Relaxed surfaces of YPt3Al2 (P63/mmc)

Miller indices refer to the conventional cell with roughly a = 4.4 Å, c = 12.7 Å. A slab's termination, or an adsorbate's site, needn't be the most stable one. Unless it was free, the lattice is the bulk crystal's, which may come from another functional.

A (0001) slab (4 Al, 6 Pt and 2 Y atoms), relaxed in RPBE with the first 7 atoms held:
12
Lattice="4.3809 0 0 -2.1904 3.794 0 0 0 26.5227" pbc="T T F"
Y 0 0 6.559
Pt 0 2.529 7.906
Al 2.19 1.265 8.636
Pt 0 0 9.606
Al 0 2.529 10.586
Pt 2.19 1.265 11.212
Y 0 0 12.811
Pt 2.19 1.265 14.379
Al 0 2.529 14.959
Pt 0 0 15.967
Al 2.19 1.265 17.038
Pt 0 2.529 17.411

A (0001) slab with F added as an adsorbate (12 Al, 1 F, 18 Pt and 6 Y atoms), relaxed in RPBE with the first 24 atoms held:
37
Lattice="0 7.5879 0 -6.5713 3.794 0 0 0 26.5227" pbc="T T F"
Pt -4.381 2.529 6.593
Pt 0 2.529 6.593
Pt -2.19 6.323 6.593
Al -2.19 1.265 6.962
Al -4.381 5.059 6.962
Al 0 5.059 6.962
Pt 0 0 8.037
Pt -2.19 3.794 8.037
Pt -4.381 7.588 8.037
Al -4.381 2.529 9.046
Al 0 2.529 9.046
Al -2.19 6.323 9.046
Pt -2.19 1.265 9.612
Pt -4.381 5.059 9.612
Pt 0 5.059 9.612
Y 0 0 11.212
Y -2.19 3.794 11.212
Y -4.381 7.588 11.212
Pt -2.19 1.265 12.811
Pt -4.381 5.059 12.811
Pt 0 5.059 12.811
Al -4.381 2.529 13.437
Al 0 2.529 13.437
Al -2.19 6.323 13.437
Pt 0 0.008 14.427
Pt -2.197 3.79 14.427
Pt -4.374 7.584 14.428
Al 0 5.059 15.307
Al -2.19 1.265 15.466
Al -4.381 5.058 15.466
Pt -4.344 2.55 16.098
Pt 0.001 2.487 16.098
Pt -2.228 6.345 16.099
Y -1.964 3.924 17.551
Y 0 7.327 17.551
Y -4.607 7.719 17.552
F -6.57 8.852 18.653

A (0001) slab with F added as an adsorbate (12 Al, 1 F, 18 Pt and 6 Y atoms), relaxed in RPBE with the first 24 atoms held:
37
Lattice="0 7.5879 0 -6.5713 3.794 0 0 0 26.5227" pbc="T T F"
Pt -4.381 2.529 6.593
Pt 0 2.529 6.593
Pt -2.19 6.323 6.593
Al -2.19 1.265 6.962
Al -4.381 5.059 6.962
Al 0 5.059 6.962
Pt 0 0 8.037
Pt -2.19 3.794 8.037
Pt -4.381 7.588 8.037
Al -4.381 2.529 9.046
Al 0 2.529 9.046
Al -2.19 6.323 9.046
Pt -2.19 1.265 9.612
Pt -4.381 5.059 9.612
Pt 0 5.059 9.612
Y 0 0 11.212
Y -2.19 3.794 11.212
Y -4.381 7.588 11.212
Pt -2.19 1.265 12.811
Pt -4.381 5.059 12.811
Pt 0 5.059 12.811
Al -4.381 2.529 13.437
Al 0 2.529 13.437
Al -2.19 6.323 13.437
Pt 0.001 0 14.431
Pt -2.19 3.793 14.407
Pt -4.381 7.588 14.431
Al -2.19 1.283 15.405
Al -4.366 5.05 15.403
Al -0.015 5.05 15.403
Pt -6.562 6.317 16.121
Pt -2.19 6.336 16.118
Pt -4.391 10.111 16.121
Y -6.57 3.793 17.451
Y -4.382 7.587 17.451
Y -2.19 3.801 17.64
F -2.19 3.858 19.689
